Relaxed structures: Cmce FeSi2(201) on P42/mnm TiO2(100)

1 cell of FeSi2(201) on 5 of TiO2(100), with [010] along [012]; the film is strained by +0.7% and −4.5% in the plane and +1.4% along its normal. The learned potential PET-MAD placed the film on the substrate, for up to three pairs of terminations. DFT then relaxed up to 6 Å on each side of the interface, with the rest of the substrate held and the rest of the film rigid, and the same atoms of each slab alone.

The interface (44 Fe, 80 O, 88 Si and 40 Ti atoms), relaxed in r2SCAN+rVV10:
252
Lattice="-5.9148 4.5875 0 -2.9574 -9.175 0 0 0 56" pbc="T T F"
O -2.959 -7.46 7.059
O -5.917 -2.873 7.059
O -2.959 -2.873 7.059
O -5.917 1.715 7.059
O -2.959 1.715 7.059
Ti -4.44 -6.964 8.034
Ti -7.397 -2.377 8.034
Ti -4.44 -2.376 8.034
Ti -1.482 -2.377 8.034
Ti -4.44 2.211 8.034
O -5.912 -5.762 8.815
O -2.955 -5.762 8.815
O -5.912 -1.175 8.815
O -2.955 -1.175 8.815
O -5.912 3.413 8.815
O -7.393 -3.583 9.402
O -4.435 -3.583 9.402
O -1.478 -3.583 9.402
O -4.435 1.005 9.402
O -1.478 1.005 9.402
Ti -5.925 -4.62 10.275
Ti -2.967 -4.62 10.275
Ti -5.925 -0.033 10.275
Ti -2.967 -0.033 10.275
Ti -5.925 4.555 10.275
O -7.394 -5.435 11.17
O -4.437 -5.435 11.17
O -7.394 -0.848 11.17
O -4.437 -0.848 11.17
O -1.479 -0.848 11.17
O -2.957 -7.725 11.684
O -5.914 -3.138 11.684
O -2.957 -3.138 11.684
O -5.914 1.45 11.684
O -2.957 1.45 11.684
Ti -4.436 -6.881 12.589
Ti -7.394 -2.294 12.589
Ti -4.436 -2.294 12.589
Ti -1.479 -2.294 12.589
Ti -4.436 2.294 12.589
O -5.915 -5.983 13.487
O -2.957 -5.983 13.487
O -5.915 -1.396 13.487
O -2.957 -1.396 13.487
O -5.915 3.192 13.487
O -7.393 -3.69 13.985
O -4.436 -3.689 13.985
O -1.479 -3.689 13.985
O -4.436 0.898 13.985
O -1.479 0.898 13.985
Ti -5.915 -4.588 14.883
Ti -2.957 -4.588 14.883
Ti -5.915 0 14.883
Ti -2.957 0 14.883
Ti 0 0 14.883
O -7.393 -5.485 15.78
O -4.436 -5.485 15.78
O -7.393 -0.898 15.78
O -4.436 -0.898 15.78
O -1.479 -0.898 15.78
O -2.957 -7.779 16.278
O -5.915 -3.192 16.278
O -2.957 -3.192 16.278
O -5.915 1.396 16.278
O -2.957 1.396 16.278
Ti -4.436 -6.881 17.176
Ti -7.394 -2.294 17.176
Ti -4.436 -2.294 17.176
Ti -1.479 -2.294 17.176
Ti -4.436 2.294 17.176
O -5.915 -5.983 18.074
O -2.957 -5.983 18.074
O -5.915 -1.396 18.074
O -2.957 -1.396 18.074
O -5.915 3.192 18.074
O -7.393 -3.69 18.572
O -4.436 -3.689 18.572
O -1.479 -3.689 18.572
O -4.436 0.898 18.572
O -1.479 0.898 18.572
Ti -5.915 -4.588 19.47
Ti -2.957 -4.588 19.47
Ti -5.915 0 19.47
Ti -2.957 0 19.47
Ti 0 0 19.47
O -7.404 -5.493 20.358
O -4.431 -5.483 20.373
O -7.386 -0.908 20.355
O -4.423 -0.887 20.401
O -1.489 -0.894 20.412
O -2.966 -7.803 20.907
O -5.881 -3.196 20.907
O -5.953 1.375 20.937
O -2.949 1.394 20.888
O -2.944 -3.196 20.95
Ti -4.436 -6.872 21.741
Ti -7.412 -2.298 21.743
Ti -4.432 -2.293 21.739
Ti -4.432 2.284 21.733
Ti -1.469 -2.25 21.786
O -5.954 -5.891 22.602
O -2.927 -5.919 22.617
O -5.906 -1.299 22.668
O -5.886 3.288 22.687
O -2.975 -1.337 22.803
O -7.357 -3.543 23.232
O -4.403 1.034 23.242
O -4.456 -3.531 23.297
O -1.512 1.068 23.285
O -1.487 -3.513 23.361
Ti -2.979 -9.097 23.931
Ti -5.913 0.076 23.853
Ti -5.88 -4.683 23.988
Ti -3.066 -4.636 24.014
Ti -2.927 -0.091 24.132
O -4.481 -5.551 24.75
O -7.379 -0.892 24.991
O -1.274 -0.685 25.041
O -7.306 -5.227 25.204
O -4.686 -0.32 25.267
Si -7.365 -2.371 25.881
Si -3.469 -3.102 26.333
Fe -2.156 -1.279 26.446
Si -6.812 -5 26.844
Fe -2.341 -4.948 26.776
Si -4.365 -1.027 26.789
Si -3.581 -7.058 26.976
Si -1.059 -3.104 27.185
Fe -5.643 -2.959 27.231
Si -4.483 -4.866 27.739
Fe -5.763 -6.81 27.838
Si -4.726 1.233 27.948
Fe -8.222 -3.859 28.348
Si -7.261 -1.796 28.304
Si -1.021 -0.931 28.327
Fe -3.236 -0.262 28.747
Si -2.23 -4.277 28.982
Si -4.987 -1.774 29.111
Si -4.625 3.315 29.064
Si -4.407 -7.947 29.201
Fe -6.402 1.762 29.484
Si -5.289 -5.829 29.931
Fe -4.337 -3.792 29.863
Si -2.608 -2.124 29.927
Si -4.842 0.381 30.337
Si -8.123 -2.839 30.371
Fe -6.769 -0.867 30.419
Fe -6.994 -4.689 30.935
Si -3.038 -5.291 31.114
Si -2.516 0.05 31.084
Si -5.804 -2.787 31.297
Si -5.289 2.557 31.302
Fe -4.276 -7.231 31.476
Fe -1.565 -1.861 31.994
Si -0.2 0.104 32.039
Si -3.48 -3.126 32.056
Si -5.98 -6.099 32.431
Si -5.728 -0.621 32.464
Fe -4.01 1.046 32.521
Fe -1.933 -4.494 33.006
Si -6.848 -3.963 33.183
Si -3.356 -0.971 33.243
Si -3.696 -6.028 33.355
Si -6.119 1.55 33.419
Fe -5.119 -2.503 33.587
Fe -3.036 -8.04 34.081
Si -7.24 -1.79 34.13
Si -1.071 -0.899 34.164
Si -3.569 -3.872 34.541
Fe -5.487 -5.133 34.603
Si -3.889 2.074 34.561
Fe -2.787 0.219 35.12
Si -7.673 -4.96 35.317
Si -7.151 0.385 35.312
Si -4.545 -7.06 35.491
Si -4.029 -1.715 35.481
Fe -5.951 2.285 35.678
Fe -6.214 -1.535 36.194
Si -4.849 0.43 36.239
Si -8.129 -2.8 36.256
Si -1.756 -1.185 36.63
Si -4.462 -4.882 36.664
Fe -2.744 -3.216 36.721
Fe -6.582 -4.168 37.206
Si -2.09 -5.233 37.443
Si -2.625 0.951 37.383
Si -4.853 -2.711 37.619
Si -5.388 3.473 37.556
Fe -3.853 -6.764 37.787
Si -5.974 -6.051 38.33
Fe -4.727 1.461 38.281
Si -5.719 -0.573 38.364
Si -8.217 -3.546 38.741
Si -2.623 -2.187 38.761
Fe -1.264 -0.22 38.803
Fe -1.521 -4.043 39.32
Si -5.885 -3.876 39.512
Si -3.45 -0.047 39.517
Si -2.763 -5.977 39.681
Si -6.236 2.441 39.691
Fe -4.684 -1.977 39.878
Fe -4.947 -5.797 40.394
Si -3.583 -3.831 40.439
Si -3.905 2.113 40.456
Si -6.405 -0.859 40.831
Fe -7.393 -2.89 40.921
Si -0.239 0.032 40.864
Fe -2.358 0.746 41.406
Si -6.739 -4.907 41.643
Si -1.359 -3.311 41.583
Si -3.587 -6.973 41.819
Si -4.122 -0.789 41.755
Fe -5.544 2.737 41.987
Fe -3.461 -2.801 42.481
Si -1.75 -1.138 42.53
Si -4.453 -4.834 42.564
Si -3.994 1.367 42.941
Si -7.271 -1.861 42.961
Fe -5.913 0.106 43.003
Fe -6.167 -3.709 43.512
Si -2.182 -4.304 43.692
Si -1.654 1.037 43.694
Si -7.401 -5.644 43.866
Si -4.965 -1.818 43.885
Fe -3.422 -6.233 44.041
Si -8.225 -3.496 44.627
Si -2.628 -2.146 44.646
Fe -0.706 -0.88 44.576
Si -5.129 -5.113 45.03
Si -4.874 0.364 45.037
Fe -3.152 2.027 45.069
Fe -6.984 1.086 45.541
Si -6.016 -2.981 45.777
Si -2.504 0.011 45.829
Si -2.826 -5.054 45.919
Si -5.243 2.52 45.998
Fe -4.262 -1.528 46.154
Fe -8.09 -2.487 46.67
Si -6.421 -0.8 46.708
Si -0.185 0.074 46.719
Fe -4.638 -4.154 47.12
Si -2.725 -2.948 47.135
Si -5.97 -6.115 47.182
Fe -1.908 1.148 47.695
Si -6.829 -3.95 47.946
Si -6.373 1.392 47.905
Si -3.708 -6.038 47.992
Si -3.244 -0.728 48.089
Fe -5.055 3.234 48.162
Fe -5.361 -0.527 48.628
Si -4.049 1.367 48.824
Si -0.992 -0.504 48.962

The strained slab of Cmce FeSi2(201) alone (44 Fe and 88 Si atoms), relaxed in r2SCAN+rVV10:
132
Lattice="-5.9148 4.5875 0 -2.9574 -9.175 0 0 0 36" pbc="T T F"
Si -6.39 -1.211 6.535
Si -3.446 -3.159 6.755
Fe -2.072 -1.288 6.841
Fe -2.371 -5.01 7.292
Si -4.188 -1.008 7.351
Si -3.535 -6.968 7.51
Si -6.675 -4.907 7.504
Si -6.922 1.405 7.539
Fe -5.523 -2.947 7.806
Fe -5.755 -6.814 8.336
Si -4.42 -4.859 8.3
Si -4.716 1.191 8.377
Fe -8.233 -3.875 8.814
Si -7.24 -1.85 8.772
Si -1.033 -0.985 8.775
Fe -3.186 -0.239 9.313
Si -2.187 -4.288 9.46
Si -4.926 -1.772 9.642
Si -4.636 3.281 9.555
Si -4.384 -7.963 9.698
Fe -6.378 1.726 9.952
Si -5.275 -5.85 10.447
Fe -4.309 -3.809 10.386
Si -2.569 -2.143 10.434
Si -4.817 0.376 10.843
Si -8.101 -2.856 10.861
Fe -6.746 -0.887 10.913
Fe -6.982 -4.713 11.428
Si -3.009 -5.305 11.613
Si -2.486 0.034 11.593
Si -5.789 -2.804 11.8
Si -5.28 2.536 11.795
Fe -4.248 -7.242 11.975
Fe -1.544 -1.878 12.495
Si -0.178 0.088 12.54
Si -3.459 -3.143 12.557
Si -5.958 -6.116 12.932
Si -5.707 -0.637 12.966
Fe -3.989 1.029 13.022
Fe -1.912 -4.511 13.507
Si -6.827 -3.979 13.684
Si -3.335 -0.988 13.745
Si -3.675 -6.045 13.857
Si -6.098 1.534 13.92
Fe -5.098 -2.52 14.088
Fe -3.014 -8.057 14.583
Si -7.218 -1.806 14.632
Si -1.049 -0.916 14.666
Si -3.547 -3.889 15.043
Fe -5.466 -5.15 15.104
Si -3.867 2.058 15.063
Fe -2.765 0.202 15.621
Si -7.652 -4.977 15.818
Si -7.13 0.369 15.813
Si -4.524 -7.077 15.992
Si -4.008 -1.732 15.982
Fe -5.929 2.268 16.179
Fe -6.192 -1.552 16.695
Si -4.827 0.414 16.74
Si -8.107 -2.817 16.758
Si -1.735 -1.202 17.132
Si -4.441 -4.899 17.166
Fe -2.723 -3.232 17.222
Fe -6.56 -4.185 17.707
Si -2.069 -5.249 17.945
Si -2.603 0.934 17.884
Si -4.832 -2.728 18.12
Si -5.366 3.456 18.057
Fe -3.832 -6.781 18.288
Si -5.952 -6.068 18.832
Fe -4.706 1.444 18.783
Si -5.698 -0.589 18.866
Si -8.196 -3.563 19.243
Si -2.601 -2.204 19.263
Fe -1.242 -0.237 19.304
Fe -1.499 -4.059 19.821
Si -5.864 -3.893 20.013
Si -3.429 -0.063 20.018
Si -2.742 -5.993 20.182
Si -6.215 2.425 20.192
Fe -4.663 -1.993 20.379
Fe -4.926 -5.813 20.895
Si -3.561 -3.848 20.94
Si -3.884 2.097 20.957
Si -6.383 -0.876 21.332
Fe -7.372 -2.906 21.422
Si -0.217 0.015 21.366
Fe -2.337 0.729 21.907
Si -6.718 -4.923 22.145
Si -1.337 -3.327 22.084
Si -3.565 -6.989 22.32
Si -4.1 -0.805 22.257
Fe -5.523 2.72 22.488
Fe -3.44 -2.817 22.983
Si -1.729 -1.154 23.032
Si -4.432 -4.851 23.066
Si -3.972 1.351 23.443
Si -7.25 -1.878 23.463
Fe -5.891 0.09 23.504
Fe -6.146 -3.726 24.013
Si -2.16 -4.321 24.193
Si -1.633 1.02 24.195
Si -7.38 -5.661 24.368
Si -4.944 -1.834 24.387
Fe -3.4 -6.25 24.543
Si -8.204 -3.512 25.128
Si -2.607 -2.162 25.148
Fe -0.685 -0.896 25.077
Si -5.108 -5.129 25.531
Si -4.853 0.348 25.538
Fe -3.131 2.01 25.57
Fe -6.963 1.07 26.043
Si -5.995 -2.997 26.278
Si -2.482 -0.006 26.33
Si -2.804 -5.07 26.42
Si -5.222 2.504 26.499
Fe -4.241 -1.545 26.656
Fe -8.068 -2.503 27.172
Si -6.4 -0.817 27.209
Si -0.164 0.058 27.22
Fe -4.617 -4.17 27.621
Si -2.704 -2.964 27.636
Si -5.949 -6.131 27.683
Fe -1.886 1.131 28.196
Si -6.808 -3.967 28.447
Si -6.352 1.376 28.406
Si -3.686 -6.055 28.493
Si -3.223 -0.745 28.59
Fe -5.034 3.218 28.664
Fe -5.34 -0.543 29.129
Si -4.027 1.35 29.325
Si -0.971 -0.521 29.463
